Relaxed structures from a DFT study of interstitial Ni in InAl7N8 (Cm)

They can include metastable forms and reference structures, such as a clean host or a free molecule. Learned potentials proposed many of the starting structures, and made any amorphous part.

A periodic cell (Al56In8N64Ni, charge +2, atomic moments summing to 1.8 μB), relaxed in r2SCAN:
129
Lattice="-10.1702 -6.3149 -0.003 10.1702 -6.3149 0.003 0.0301 -6.3149 10.9582" pbc="T T T"
N -2.977 -9.472 0.002
Al -0.03 -9.472 0.041
N 1.933 -9.472 0.024
In 5.085 -9.472 0.015
N -8.077 -6.309 0.008
N -3.169 -6.314 0.014
In -0.017 -6.318 0
N 2.093 -6.32 0.011
N 7.001 -6.316 0.017
In 10.153 -6.311 0.003
N -2.981 -3.157 -0.002
Al -0.027 -3.157 0.035
N 1.921 -3.157 0.021
In 5.084 -3.158 0.001
Al -5.112 -6.332 0.064
Al 5.058 -6.298 0.067
Al -7.637 -7.884 0.933
Al 2.533 -4.745 0.936
Al 2.538 -11.053 0.96
Al -2.544 -11.041 0.958
N -0.667 -10.936 1.014
N -0.667 -8.008 1.015
Al -2.544 -7.902 0.958
Al 2.538 -7.891 0.96
Al 7.621 -7.893 0.953
N -5.762 -7.786 1.013
N 4.42 -7.777 1.014
N -5.751 -4.853 1.011
N 4.408 -4.843 1.016
Al -2.549 -4.736 0.95
N -0.678 -4.62 0.999
N -0.678 -1.694 1
N -8.3 -7.883 2.731
Al -5.1 -7.87 2.74
Al 10.134 -7.894 2.738
Al 5.07 -4.76 2.743
Al -0.036 -4.735 2.735
N 1.87 -4.747 2.734
N -3.192 -11.061 2.77
Al 5.077 -11.067 2.76
Al -0.007 -11.027 2.753
N 1.909 -11.03 2.764
N -3.192 -7.883 2.77
Al -0.007 -7.917 2.753
N 1.909 -7.915 2.764
Al 5.078 -7.877 2.76
N 6.995 -7.876 2.761
N -3.176 -4.754 2.758
Al -7.684 -9.472 3.491
N -0.707 -9.472 3.518
N -5.792 -6.322 3.528
N 4.378 -6.308 3.531
N -0.686 -3.157 3.518
Al -2.488 -12.628 3.639
Al 2.49 -12.622 3.639
N -5.761 -9.472 3.561
Al 7.578 -9.472 3.65
Al -2.488 -6.317 3.639
Al 2.49 -6.323 3.639
N -0.571 -12.624 3.659
Al -2.598 -9.472 3.67
Al 2.598 -9.472 3.653
N 4.52 -9.472 3.663
N -0.571 -6.32 3.659
Al -5.92 -9.472 5.376
In -5.025 -12.625 5.463
N -2.923 -12.645 5.479
Al 0.019 -12.637 5.494
N 1.963 -12.627 5.497
In -10.115 -9.472 5.453
N -7.899 -9.472 5.457
In 0.028 -9.472 5.466
N 2.145 -9.472 5.483
Al 5.086 -9.472 5.508
N 7.045 -9.472 5.502
In -5.026 -6.32 5.464
N -2.923 -6.3 5.479
Al 0.019 -6.306 5.494
N 1.962 -6.317 5.497
N -2.918 -9.472 5.559
Al -2.498 -14.223 6.424
Al -2.399 -11.107 6.393
Al 2.575 -11.037 6.432
Al 7.672 -11.036 6.428
Al 2.575 -7.907 6.432
Al -2.399 -7.837 6.393
N -0.599 -14.108 6.482
Al 2.501 -14.135 6.486
N -0.562 -11.188 6.496
Al -7.669 -11.124 6.482
N 4.457 -10.952 6.487
N -5.741 -10.941 6.53
N -5.741 -8.004 6.53
N 4.456 -7.993 6.487
N -0.562 -7.755 6.496
N -0.6 -4.835 6.483
Ni -4.263 -9.473 7.048
N -3.154 -14.224 8.229
Al -0.009 -14.187 8.247
Al 0.035 -11.068 8.24
N 1.936 -11.062 8.244
N -3.205 -11.006 8.196
Al 5.1 -11.007 8.229
N 7.016 -11.035 8.233
N -3.205 -7.939 8.196
Al 0.034 -7.876 8.24
N 1.936 -7.883 8.244
Al 5.1 -7.938 8.228
N 1.918 -14.179 8.268
Al 5.004 -14.096 8.34
Al -5.167 -11.164 8.336
N -8.252 -11.08 8.265
Al 10.161 -11.072 8.25
N -0.708 -12.616 8.993
N -5.757 -9.473 8.966
N 4.397 -9.473 9.002
N -0.708 -6.328 8.994
Al -2.478 -15.787 9.137
N -0.556 -15.786 9.144
Al 2.481 -15.787 9.144
Al -2.587 -12.641 9.128
Al 7.584 -12.618 9.131
N -0.554 -9.472 9.133
Al 2.514 -9.472 9.136
Al -7.592 -12.664 9.158
N -5.672 -12.697 9.182
Al 2.578 -12.595 9.161
N 4.498 -12.563 9.186
Al -2.448 -9.472 9.161

A periodic cell (Al56In8N64Ni), relaxed in r2SCAN:
129
Lattice="-10.1702 -6.3149 -0.003 10.1702 -6.3149 0.003 0.0301 -6.3149 10.9582" pbc="T T T"
N -2.967 -9.472 0.004
Al -0.023 -9.471 0.035
N 1.926 -9.47 0.026
N -8.054 -6.316 0.002
Al -5.107 -6.312 0.035
N -3.155 -6.315 0.014
N 2.122 -6.314 0.006
Al 5.06 -6.313 0.035
N 7.011 -6.309 0.026
In -5.073 -3.164 0.004
Al -0.016 -3.153 0.032
N 1.933 -3.156 0.027
Al -7.616 -7.89 0.95
Al -2.539 -7.896 0.938
Al 7.633 -7.882 0.934
Al -2.524 -4.733 0.92
Al 2.541 -11.052 0.953
Al -2.54 -11.047 0.952
N -0.662 -10.937 1.012
N -0.661 -8.005 1.01
Al 2.553 -7.892 0.951
N -5.74 -7.781 1.007
N 4.428 -7.778 1.007
N -5.758 -4.851 1.01
N 4.429 -4.849 1.016
Al 2.552 -4.737 0.956
N -0.647 -4.622 1.002
N -0.661 -1.688 1.009
Al -10.154 -7.892 2.736
N -3.186 -7.907 2.741
Al 0.012 -7.924 2.742
N 6.989 -7.829 2.735
N -3.166 -4.742 2.666
Al 0.001 -4.719 2.744
N -3.181 -11.064 2.759
Al 5.055 -11.068 2.76
Al -0.012 -11.029 2.753
N 1.897 -11.031 2.761
N -8.257 -7.911 2.754
Al -5.105 -7.878 2.752
N 1.911 -7.908 2.754
Al 5.065 -7.866 2.751
Al 5.073 -4.752 2.759
N 1.912 -4.718 2.761
N -0.713 -9.469 3.52
N -5.827 -6.332 3.507
N 4.375 -6.309 3.526
N -0.663 -3.137 3.502
Al 2.473 -12.629 3.649
Al 2.578 -9.467 3.649
N 4.478 -9.445 3.646
Al 7.65 -9.359 3.573
Al -2.428 -6.418 3.602
Al -2.493 -12.609 3.654
N -0.571 -12.626 3.662
Al -7.581 -9.472 3.652
N -5.659 -9.473 3.663
Al -2.602 -9.484 3.652
N -0.539 -6.331 3.65
Al 2.487 -6.315 3.653
Ni 6.719 -11.052 4.621
N -2.95 -12.613 5.484
Al -0.009 -12.626 5.516
N 1.938 -12.634 5.507
In 5.052 -12.645 5.491
N -8.049 -9.477 5.482
Al -5.097 -9.483 5.514
N -3.145 -9.487 5.505
In 0.016 -9.477 5.473
N 2.122 -9.471 5.484
Al 5.045 -9.474 5.516
In 10.175 -9.47 5.48
N 7.043 -9.368 5.539
N -2.911 -6.396 5.517
Al -0.01 -6.327 5.519
N 1.938 -6.318 5.504
In 5.107 -6.324 5.48
Al -2.513 -14.177 6.449
Al 2.551 -14.22 6.438
Al -7.61 -11.054 6.431
Al -2.524 -11.052 6.436
Al 2.537 -11.048 6.443
Al 2.554 -7.894 6.437
N -0.634 -14.087 6.498
N -0.645 -11.163 6.496
N -5.732 -10.945 6.492
N 4.398 -10.936 6.524
N -5.738 -8.023 6.501
N 4.425 -8.005 6.501
Al -2.521 -7.93 6.454
N -0.641 -7.793 6.502
N -0.599 -4.855 6.517
Al 7.719 -11.08 6.564
Al 0.011 -14.187 8.239
N 1.923 -14.193 8.248
Al 5.091 -14.231 8.245
N -8.233 -11.07 8.247
Al 0.001 -11.068 8.239
Al -5.081 -11.035 8.234
N -3.163 -11.033 8.241
Al 5.079 -11.033 8.243
Al 0.01 -7.879 8.241
N 1.921 -7.875 8.247
Al 5.091 -7.912 8.237
N -3.163 -14.218 8.251
Al -10.135 -11.07 8.254
N 1.91 -11.069 8.253
N 7.001 -11.035 8.289
N -3.164 -7.918 8.254
N -0.697 -12.63 9.004
N -5.775 -9.475 9.008
N 4.391 -9.47 9.009
N -0.695 -6.315 9.002
Al -2.476 -15.776 9.141
N -0.554 -15.786 9.143
Al 2.511 -15.788 9.136
Al -7.554 -12.632 9.132
N -5.638 -12.631 9.144
Al -2.585 -12.628 9.13
Al 2.607 -12.63 9.133
N 4.527 -12.632 9.145
Al 7.587 -12.64 9.149
Al -2.478 -9.475 9.13
N -0.559 -9.473 9.145
Al 2.502 -9.472 9.133
In -5.047 -15.788 10.955
In -10.131 -12.626 10.952
In 0.044 -12.632 10.952
N -2.933 -9.464 10.951

A periodic cell (Al56In8N64Ni, charge +1, atomic moments summing to 0.9 μB), relaxed in r2SCAN:
129
Lattice="-10.1702 -6.3149 -0.003 10.1702 -6.3149 0.003 0.0301 -6.3149 10.9582" pbc="T T T"
In 0 -12.623 0.004
N -2.973 -9.472 0.017
N 1.92 -9.473 0.044
In 5.088 -9.472 0.029
N -8.06 -6.299 -0.002
Al -5.106 -6.311 0.036
N -3.163 -6.321 0.034
In 0 -6.322 0.004
N 2.11 -6.331 0
Al 5.064 -6.318 0.039
N 7.007 -6.308 0.037
N -2.976 -3.158 0.005
Al -0.03 -3.157 0.034
N 1.927 -3.158 0.023
Al -0.034 -9.472 0.052
Al -7.629 -7.875 0.919
Al 2.541 -4.755 0.921
Al 2.551 -11.05 0.963
Al -2.543 -11.045 0.969
N -0.666 -10.942 1.023
N -0.666 -8.003 1.023
Al -2.544 -7.899 0.969
Al 2.551 -7.895 0.963
Al 7.618 -7.892 0.955
N -5.755 -7.772 0.991
N 4.428 -7.774 1.029
N -5.742 -4.855 1.026
N 4.415 -4.858 0.994
Al -2.553 -4.737 0.952
N -0.681 -4.625 0.996
N -0.681 -1.69 0.997
N -8.324 -7.864 2.707
Al -5.11 -7.876 2.729
Al 10.115 -7.884 2.734
N 1.846 -4.767 2.709
Al 5.06 -4.755 2.731
Al -0.055 -4.747 2.731
Al 5.077 -11.075 2.772
N -3.195 -11.05 2.782
Al 0.016 -11.033 2.752
N 1.925 -11.037 2.768
N -3.195 -7.896 2.782
Al 0.016 -7.912 2.752
N 1.925 -7.909 2.767
Al 5.078 -7.87 2.772
N 6.997 -7.869 2.774
N -3.174 -4.761 2.771
Al -7.753 -9.473 3.433
N -5.847 -9.473 3.484
N -0.649 -9.472 3.495
N -5.789 -6.334 3.538
N 4.382 -6.297 3.542
N -0.693 -3.158 3.508
Al 2.494 -12.628 3.643
Al 2.494 -6.318 3.642
Al -2.496 -12.616 3.66
N -0.577 -12.619 3.668
Al -2.533 -9.473 3.654
Al 2.596 -9.473 3.664
N 4.522 -9.472 3.671
Al 7.57 -9.473 3.654
Al -2.497 -6.329 3.66
N -0.578 -6.325 3.667
Al -6.075 -9.473 5.294
N -7.972 -9.473 5.425
In -5.036 -12.589 5.488
N -2.926 -12.633 5.502
Al 0.021 -12.639 5.502
N 1.957 -12.631 5.496
N -2.672 -9.472 5.535
In -0.004 -9.472 5.48
N 2.136 -9.473 5.491
Al 5.085 -9.472 5.517
N 7.047 -9.472 5.51
In -5.037 -6.356 5.488
N -2.926 -6.312 5.502
Al 0.021 -6.305 5.502
N 1.957 -6.314 5.496
In 0.012 -3.157 5.458
Al -2.509 -14.217 6.439
Al 2.573 -11.038 6.435
Al 7.661 -11.041 6.443
Ni -4.287 -9.472 6.392
Al 2.573 -7.906 6.435
N -0.611 -14.106 6.491
Al 2.474 -14.136 6.499
N -0.528 -11.205 6.521
Al -7.696 -11.124 6.496
Al -2.373 -11.119 6.471
N 4.459 -10.957 6.485
N -5.805 -10.912 6.52
N -5.805 -8.033 6.52
N 4.459 -7.986 6.485
Al -2.373 -7.825 6.47
N -0.527 -7.738 6.521
N -0.611 -4.837 6.491
N -3.15 -14.227 8.244
N -3.151 -11.041 8.248
Al 5.103 -11.034 8.232
N 7.02 -11.033 8.247
N -3.151 -7.904 8.247
Al 5.102 -7.91 8.232
Al -0.016 -14.192 8.259
N 1.896 -14.192 8.274
Al 5.083 -14.225 8.279
N -8.274 -11.068 8.271
Al 0.053 -11.076 8.262
N 1.958 -11.072 8.255
Al 10.154 -11.067 8.262
Al -5.087 -11.034 8.276
Al 0.053 -7.868 8.261
N 1.958 -7.873 8.255
N -0.696 -12.626 9.01
N -5.796 -9.472 9.033
N 4.411 -9.472 8.996
N -0.696 -6.319 9.01
Al -2.484 -15.787 9.146
Al -7.555 -12.633 9.144
N -5.637 -12.627 9.143
Al -2.579 -12.639 9.15
Al 2.615 -12.627 9.147
N 4.533 -12.632 9.146
Al -2.46 -9.472 9.14
N -0.54 -9.472 9.14
Al 2.528 -9.472 9.135
N -0.566 -15.787 9.157
Al 2.487 -15.788 9.163
Al 7.591 -12.621 9.153
In 5.118 -9.473 10.957

A periodic cell (Al56In8N64Ni, charge +3, atomic moments summing to 0.9 μB), relaxed in r2SCAN:
129
Lattice="-10.1702 -6.3149 -0.003 10.1702 -6.3149 0.003 0.0301 -6.3149 10.9582" pbc="T T T"
N -2.976 -9.473 -0.001
Al -0.021 -9.473 0.03
N 1.934 -9.473 0.031
In 5.055 -9.473 0.007
Al -5.171 -6.357 0.01
N -8.064 -6.328 0.013
N 2.107 -6.303 0.015
Al 4.999 -6.273 0.014
N 1.924 -3.158 0.029
N -2.917 -3.157 0.12
Al 7.498 -7.667 0.869
Al -2.67 -4.963 0.864
Al 2.544 -11.053 0.961
Al -2.542 -11.003 0.961
N -0.661 -10.945 1.021
N -0.661 -8.001 1.021
Al -7.617 -7.9 0.959
Al -2.542 -7.942 0.961
Al 2.545 -7.891 0.961
N -5.757 -7.798 1.024
N 4.443 -7.765 1.008
N -5.727 -4.865 1.004
N 4.413 -4.832 1.027
Al 2.553 -4.731 0.962
N -0.715 -4.609 1.029
N -0.716 -1.709 1.031
Ni -1.801 -3.158 1.823
N 7.024 -7.902 2.744
N -3.144 -4.726 2.74
Al 0.046 -14.148 2.786
N -3.176 -11.072 2.762
Al 5.046 -11.071 2.757
Al 0.005 -11.017 2.763
N 1.922 -11.033 2.766
N -8.258 -7.909 2.767
Al -5.093 -7.881 2.759
N -3.175 -7.872 2.762
Al 0.005 -7.929 2.763
N 1.921 -7.912 2.766
Al 5.046 -7.873 2.758
Al 0.045 -4.798 2.784
N 1.912 -4.722 2.769
Al 5.077 -4.749 2.762
N -0.785 -3.158 3.444
N -0.711 -9.473 3.526
N -5.778 -6.313 3.524
N 4.392 -6.316 3.528
Al -2.477 -12.596 3.678
N -0.569 -12.614 3.671
Al 2.503 -12.62 3.667
Al -7.562 -9.473 3.654
N -5.655 -9.472 3.668
Al -2.598 -9.472 3.667
Al 2.593 -9.472 3.663
N 4.545 -9.472 3.674
Al -2.476 -6.349 3.677
N -0.568 -6.331 3.671
Al 2.502 -6.325 3.667
Al 7.391 -9.472 3.855
In 0.01 -15.788 5.496
In -5.08 -12.623 5.491
N -2.966 -12.632 5.49
Al -0.007 -12.618 5.526
N 1.934 -12.633 5.505
In 5.089 -12.636 5.493
N -8.07 -9.472 5.467
Al -5.096 -9.472 5.52
N -3.149 -9.472 5.514
In 0.02 -9.473 5.481
N 2.135 -9.472 5.487
N -2.966 -6.312 5.489
Al -0.007 -6.327 5.526
N 1.933 -6.312 5.506
Al 5.003 -9.472 5.567
N 6.967 -9.472 5.609
Al 2.552 -14.206 6.437
Al -7.618 -11.053 6.433
Al 2.543 -11.055 6.441
Al -2.533 -11.045 6.442
Al -2.533 -7.899 6.442
Al 2.543 -7.889 6.442
Al -2.546 -14.188 6.466
N -0.666 -14.098 6.478
N -0.658 -11.162 6.495
Al 7.623 -11.07 6.469
N 4.414 -10.954 6.506
N -5.743 -10.929 6.498
N -5.744 -8.015 6.498
N 4.414 -7.99 6.507
N -0.658 -7.783 6.495
N -0.667 -4.847 6.478
N -3.183 -14.232 8.243
Al -0.002 -14.2 8.232
N 1.907 -14.194 8.243
Al 5.076 -14.223 8.241
N -8.263 -11.066 8.24
Al 0.002 -11.073 8.224
N 1.904 -11.067 8.248
Al 10.169 -11.06 8.235
Al -5.094 -11.036 8.238
Al 5.071 -11.032 8.24
N 6.987 -11.028 8.246
Al 0.002 -7.872 8.224
N 1.904 -7.877 8.248
Al 5.071 -7.912 8.24
N -3.171 -11.027 8.273
N -3.172 -7.917 8.272
N -0.713 -12.628 9
N -5.774 -9.472 9.013
N 4.382 -9.472 9.007
N -0.713 -6.317 9
Al -2.492 -15.787 9.13
N -0.569 -15.787 9.143
Al 2.492 -15.787 9.131
Al -2.601 -12.655 9.098
Al -7.58 -12.632 9.118
N -5.668 -12.631 9.137
Al 2.59 -12.627 9.121
N 4.502 -12.628 9.14
Al 7.568 -12.605 9.101
Al -2.455 -9.472 9.125
N -0.559 -9.473 9.142
Al 2.504 -9.473 9.119
In 0.04 -18.913 10.931
N -3.187 -12.74 10.93
In 0.041 -12.663 10.931
N 6.983 -12.52 10.933
Al 0.067 -9.474 10.921
In 5.117 -9.473 10.952

A periodic cell (Al28In4N32Ni), relaxed in r2SCAN:
65
Lattice="-5.0701 6.3149 5.4776 5.0701 6.3149 -5.4776 -5.1002 6.3149 -5.4806" pbc="T T T"
In -0.03 12.617 -10.942
Al -0.086 11.047 -8.179
N -0.783 9.472 -7.406
Al -2.66 9.471 -7.278
Al -2.541 12.625 -7.303
N -0.628 12.64 -7.278
Al -2.628 15.787 -7.346
N -3.175 15.789 -5.574
N -2.992 6.357 -5.474
In -0.005 9.47 -5.477
In -5.101 12.641 -5.467
N -2.993 12.586 -5.475
Al -0.025 6.332 -5.44
N 1.907 6.31 -5.432
Al -5.113 9.471 -5.407
N -3.182 9.471 -5.423
N 2.103 9.471 -5.421
Al -0.025 12.609 -5.44
Al -2.481 14.1 -4.555
N -0.679 7.786 -4.457
Al -2.556 7.91 -4.506
Al 2.533 7.88 -4.508
N -5.761 7.997 -4.457
N -5.76 10.946 -4.456
Al -2.556 11.033 -4.506
N -0.679 11.156 -4.458
N -5.809 14.308 -4.459
N -5.809 17.264 -4.459
Ni -3.512 15.782 -3.67
N 1.878 4.749 -2.695
Al -0.026 4.762 -2.701
Al -5.113 7.905 -2.715
N -3.201 7.921 -2.7
Al -0.029 7.878 -2.716
N 1.883 7.864 -2.719
Al -5.112 11.036 -2.714
N -3.2 11.022 -2.701
Al -0.028 11.064 -2.717
Al -5.156 14.211 -2.7
N -3.204 4.802 -2.628
N -3.204 14.14 -2.625
N -5.811 9.471 -1.969
N -0.725 6.323 -1.942
N -0.723 12.619 -1.943
N -0.556 3.156 -1.782
Al -2.61 6.349 -1.793
Al -2.528 9.471 -1.812
N -0.614 9.471 -1.82
Al -7.61 12.632 -1.824
N -5.696 12.617 -1.8
Al -2.608 12.594 -1.794
Al -2.443 3.156 -1.722
N -3.163 6.318 0.047
In -5.115 9.472 -0.006
N -2.998 9.472 0.017
Al -0.079 9.471 0.024
Al -7.552 11.156 0.925
Al -2.537 4.748 0.969
N -5.705 7.759 1.02
Al -2.578 7.898 0.971
Al -2.577 11.045 0.971
N -5.706 11.183 1.02
N -3.187 4.765 2.758
Al -5.095 7.866 2.776
N -3.191 7.877 2.783

A periodic cell (Al28In4N32Ni), relaxed in r2SCAN:
65
Lattice="-5.0701 6.3149 5.4776 5.0701 6.3149 -5.4776 -5.1002 6.3149 -5.4806" pbc="T T T"
Al -0.051 11.116 -8.254
N -0.645 9.517 -7.53
Al 2.378 9.518 -7.478
Al -2.554 9.518 -7.344
Al -2.527 12.659 -7.301
N -0.612 12.68 -7.31
Al -2.634 15.833 -7.283
Al -0.033 6.332 -5.466
N 1.892 6.335 -5.467
In -5.073 6.445 -5.474
N -2.966 6.361 -5.477
N -2.592 9.518 -5.495
In -0.124 9.516 -5.505
N 2.154 9.518 -5.523
In -5.074 12.59 -5.474
N -2.967 12.673 -5.477
N -3.19 15.833 -5.444
Ni -4.215 9.516 -4.598
Al -2.557 14.249 -4.555
Al -2.447 7.899 -4.525
Al 2.386 7.868 -4.471
Al -2.448 11.135 -4.524
N -5.762 14.33 -4.513
N -5.762 17.335 -4.513
N -0.554 7.778 -4.437
N -5.908 8.045 -4.428
N -5.907 10.991 -4.428
N -0.554 11.257 -4.438
N -3.232 4.814 -2.769
Al -5.121 14.233 -2.776
N -3.232 14.222 -2.77
Al -0.046 4.79 -2.748
N 1.884 4.787 -2.727
N -3.166 7.945 -2.698
Al -0.026 7.905 -2.675
N 1.868 7.916 -2.66
Al -5.116 7.975 -2.726
Al -5.116 11.06 -2.727
N -3.166 11.09 -2.698
Al -0.026 11.13 -2.675
N -0.781 3.203 -1.982
N -0.728 6.33 -1.941
N -5.824 9.518 -1.935
N -0.728 12.705 -1.941
Al -2.611 6.355 -1.825
Al -2.503 9.518 -1.823
N -0.592 9.518 -1.816
Al -7.597 12.691 -1.823
N -5.681 12.67 -1.832
Al -2.611 12.68 -1.825
Al -0.946 3.203 -0.139
Al -5.104 6.389 0.011
N -3.179 6.385 0.011
In -5.072 9.518 0.003
N -2.968 9.518 0.004
Al -0.039 9.517 0.034
Al -2.535 7.943 0.936
Al -7.627 11.1 0.923
Al -2.535 11.092 0.936
Al -2.683 4.852 1.007
N -5.755 7.83 0.988
N -5.755 11.206 0.988
Al -5.116 7.93 2.729
N -3.202 4.805 2.817
N -3.186 7.934 2.75

A periodic cell (Al28In4N32Ni, charge +3, atomic moments summing to 1 μB), relaxed in r2SCAN:
65
Lattice="-5.0701 6.3149 5.4776 5.0701 6.3149 -5.4776 -5.1002 6.3149 -5.4806" pbc="T T T"
Al -0.072 11.054 -8.233
Al 2.464 9.517 -7.48
N -0.772 9.518 -7.425
Al -2.625 15.832 -7.351
Al -2.687 9.518 -7.303
Al -2.558 12.631 -7.305
N -0.643 12.587 -7.265
N 1.922 6.345 -5.482
N -2.985 6.369 -5.487
In 0.034 9.518 -5.51
N 2.248 9.517 -5.52
N -2.985 12.665 -5.488
N -3.143 15.832 -5.504
Al -0.021 6.365 -5.447
N -3.041 9.517 -5.328
Al -2.559 14.252 -4.58
N -0.583 7.833 -4.467
Al -2.441 7.87 -4.542
Al 2.466 7.871 -4.5
N -5.75 8.057 -4.459
N -5.757 10.983 -4.459
Al -2.44 11.164 -4.545
N -0.582 11.203 -4.468
N -5.761 14.356 -4.496
N -5.76 17.309 -4.496
Ni -4.369 9.518 -3.837
N -3.234 4.785 -2.772
Al -0.044 4.805 -2.786
N -3.237 7.988 -2.77
N -3.24 11.042 -2.774
N -3.236 14.249 -2.773
Al -5.144 14.296 -2.755
N 1.862 4.786 -2.727
Al -5.184 7.76 -2.657
Al -0.005 7.923 -2.711
N 1.915 7.908 -2.709
Al -0.004 11.112 -2.712
Al -5.189 11.273 -2.659
N -5.702 9.516 -2.112
N -0.685 3.203 -1.958
N -0.745 6.357 -1.991
N -0.746 12.677 -1.992
Al -2.619 6.34 -1.851
Al -2.619 12.695 -1.852
Al -2.469 9.516 -1.8
N -0.574 9.518 -1.832
Al -7.628 12.72 -1.826
N -5.712 12.762 -1.787
Al -0.83 3.205 -0.145
Al -5.091 6.357 0.03
N -3.15 6.376 -0.004
In 0.02 6.365 -0.047
In -5.059 9.519 -0.044
N -2.968 9.517 -0.01
Al -0.016 9.517 0.016
N -5.752 7.832 0.944
Al -2.536 7.957 0.944
Al -7.628 11.098 0.898
Al -2.535 11.078 0.943
N -5.751 11.206 0.944
Al -2.606 4.85 0.978
Al -5.115 7.915 2.692
N -3.155 4.813 2.77
N -3.209 7.934 2.752
In -5.05 6.357 5.43

A periodic cell (Al28In4N32Ni, charge +3, net moment 1 μB), relaxed in HSE06:
65
Lattice="-5.0701 6.3149 5.4776 5.0701 6.3149 -5.4776 -5.1002 6.3149 -5.4806" pbc="T T T"
Al 0.039 11.117 -8.196
N -0.795 9.484 -7.536
N -0.589 12.642 -7.305
Al -2.491 12.66 -7.306
Al -2.593 15.799 -7.325
Al -2.781 9.484 -7.097
N -2.977 6.331 -5.47
In -5.072 6.35 -5.503
Al -0.07 6.361 -5.467
N 1.878 6.44 -5.519
In -0.002 9.484 -5.49
N 2.095 9.484 -5.512
In -5.071 12.617 -5.503
N -2.976 12.636 -5.47
Al -0.069 12.607 -5.467
Al -5.026 15.799 -5.528
N -3.127 15.799 -5.47
Al -5.161 9.484 -5.398
N -3.214 9.484 -5.338
N -0.68 7.819 -4.486
Al -2.553 7.895 -4.471
Al 2.539 7.945 -4.529
N -5.757 7.993 -4.452
N -5.757 10.975 -4.452
Al -2.553 11.072 -4.471
N -0.68 11.149 -4.487
Al -2.51 14.22 -4.55
N -5.793 14.355 -4.464
N -5.793 17.242 -4.464
N -3.156 4.721 -2.751
N -3.156 14.247 -2.751
N 1.955 4.725 -2.748
Al -0.016 4.758 -2.735
Al -5.084 7.929 -2.711
N -3.166 7.924 -2.659
Al 0.003 7.886 -2.743
N 1.913 7.882 -2.728
Al -5.084 11.039 -2.711
N -3.166 11.044 -2.659
Al 0.003 11.081 -2.743
Al -5.031 14.166 -2.718
N -0.686 6.324 -1.964
N -0.686 12.643 -1.964
Al -2.577 6.299 -1.861
N -5.767 9.484 -1.943
Al -2.577 12.668 -1.86
Al -2.472 3.169 -1.849
N -0.533 3.169 -1.807
Al -2.442 9.484 -1.816
N -0.546 9.484 -1.831
Al -7.561 12.622 -1.828
N -5.659 12.64 -1.827
N -3.192 6.212 -0.041
In -5.062 9.484 0
N -2.875 9.484 0.134
Al -2.531 4.708 0.949
Al -2.644 7.671 0.854
Al -7.58 11.062 0.928
Al -2.644 11.297 0.854
N -5.69 7.785 0.994
N -5.69 11.183 0.994
Ni -1.779 9.484 1.813
Al -5.086 7.895 2.742
N -3.115 7.928 2.73
N -3.157 4.77 2.75

A periodic cell (Al28In4N32Ni, charge +2, net moment 2 μB), relaxed in HSE06:
65
Lattice="-5.0701 6.3149 5.4776 5.0701 6.3149 -5.4776 -5.1002 6.3149 -5.4806" pbc="T T T"
Al -0.068 11.063 -8.245
N -0.729 9.516 -7.457
Al 2.438 9.518 -7.488
Al -2.645 9.516 -7.287
Al -2.554 12.629 -7.307
N -0.636 12.6 -7.268
Al -2.624 15.833 -7.322
N 1.923 6.342 -5.487
N -2.984 6.37 -5.49
In 0.001 9.517 -5.517
N 2.22 9.518 -5.528
N -2.984 12.665 -5.489
N -3.167 15.833 -5.484
Al -0.013 6.348 -5.447
N -2.94 9.517 -5.401
Al -2.418 7.889 -4.573
Al -2.42 11.146 -4.573
Al -2.559 14.251 -4.574
N -0.558 7.822 -4.469
Al 2.457 7.871 -4.496
N -5.78 10.976 -4.451
N -0.56 11.212 -4.468
N -5.767 14.346 -4.508
N -5.767 17.321 -4.507
N -5.778 8.057 -4.449
Ni -4.295 9.517 -3.921
N -3.236 4.8 -2.776
Al -0.045 4.8 -2.77
N -3.236 7.987 -2.782
N -3.237 11.048 -2.781
N -3.235 14.237 -2.776
Al -5.138 14.285 -2.768
N 1.869 4.779 -2.728
Al -0.005 7.919 -2.706
N 1.908 7.906 -2.698
Al -0.006 11.118 -2.706
Al -5.209 7.815 -2.641
Al -5.209 11.221 -2.642
N -0.735 6.355 -1.975
N -5.766 9.518 -2.026
N -0.738 12.681 -1.974
N -0.711 3.202 -1.949
Al -2.617 6.359 -1.864
Al -2.62 12.677 -1.863
Al -2.482 9.517 -1.817
N -0.581 9.518 -1.83
Al -7.625 12.72 -1.832
N -5.708 12.75 -1.79
Al -0.864 3.201 -0.132
In 0.019 0.069 -0.027
In 0.019 6.337 -0.028
Al -5.083 6.371 0.032
N -3.148 6.378 -0.011
In -5.07 9.517 -0.029
N -2.972 9.519 -0.019
Al -0.025 9.519 0.024
Al -2.542 7.957 0.937
Al -7.63 11.101 0.904
Al -2.542 11.079 0.941
Al -2.613 4.85 0.982
N -5.752 7.832 0.962
N -5.753 11.203 0.963
Al -5.115 7.92 2.707
N -3.201 7.94 2.746
N -3.164 4.813 2.78
